Relaxed surfaces of Pd8Bi2Sb (C2/m)

Miller indices refer to the conventional cell with roughly a = 15.1 Å, b = 4.3 Å, c = 6.2 Å, beta = 105.4°. A slab's termination, or an adsorbate's site, needn't be the most stable one. Unless it was free, the lattice is the bulk crystal's, which may come from another functional.

A (001) slab (4 Bi, 16 Pd and 2 Sb atoms), relaxed in r2SCAN:
22
Lattice="4.2706 0 0 2.1353 7.5313 0 0 0 25.7219" pbc="T T F"
Pd 4.271 2.714 7.667
Bi 4.271 5.761 7.745
Pd 2.135 1.081 8.582
Pd 2.135 4.066 8.574
Pd 2.135 6.778 9.264
Sb 4.271 1.784 10.033
Pd 4.271 4.511 10.265
Pd 4.271 7.311 11.122
Pd 2.135 2.665 11.394
Bi 2.135 5.434 11.786
Pd 4.271 1.216 12.631
Pd 4.271 3.988 13.091
Bi 4.271 7.301 13.936
Pd 2.135 2.539 14.328
Pd 2.135 5.423 14.6
Pd 4.271 0.693 15.457
Sb 4.271 3.419 15.689
Pd 4.271 5.957 16.458
Pd 2.135 1.138 17.148
Pd 2.135 4.122 17.14
Bi 2.135 6.974 17.977
Pd 4.271 2.49 18.055

A (20-1) slab (8 Bi, 32 Pd and 4 Sb atoms), relaxed in r2SCAN with the first 18 atoms held:
44
Lattice="8.5412 0 0 2.1353 8.3318 0 0 0 25.2793" pbc="T T F"
Pd 4.271 5.687 10.973
Pd 8.541 5.687 10.973
Bi 2.135 1.054 11.205
Bi 6.406 1.054 11.205
Pd 2.135 7.48 11.16
Pd 6.406 7.48 11.16
Pd 4.271 2.985 12.074
Pd 8.541 2.985 12.074
Sb 2.135 5.24 12.64
Sb 6.406 5.24 12.64
Pd 4.271 7.494 13.205
Pd 8.541 7.494 13.205
Bi 4.271 1.094 14.074
Bi 8.541 1.094 14.074
Pd 2.135 2.999 14.119
Pd 6.406 2.999 14.119
Pd 4.271 4.793 14.307
Pd 8.541 4.793 14.307
Sb 8.533 0.121 7.56
Pd 6.515 2.122 7.993
Pd 2.034 2.165 7.996
Bi 4.264 4.13 8.479
Bi 8.54 4.329 8.469
Pd 2.179 6.074 8.781
Pd 6.351 6.011 8.859
Pd 4.324 7.837 9.01
Pd 8.494 7.785 9.023
Pd 4.275 1.485 9.478
Pd 8.547 1.687 9.66
Pd 6.398 3.729 10.382
Pd 2.138 3.771 10.371
Pd 6.404 6.708 14.908
Pd 2.143 6.751 14.897
Pd 6.4 0.461 15.619
Pd 2.131 0.663 15.801
Pd 4.217 2.643 16.269
Pd 8.588 2.695 16.257
Pd 2.191 4.469 16.421
Pd 6.363 4.406 16.499
Bi 8.542 6.151 16.811
Bi 4.278 6.349 16.801
Pd 8.432 0.026 17.286
Pd 6.507 8.314 17.283
Sb 6.414 2.027 17.719
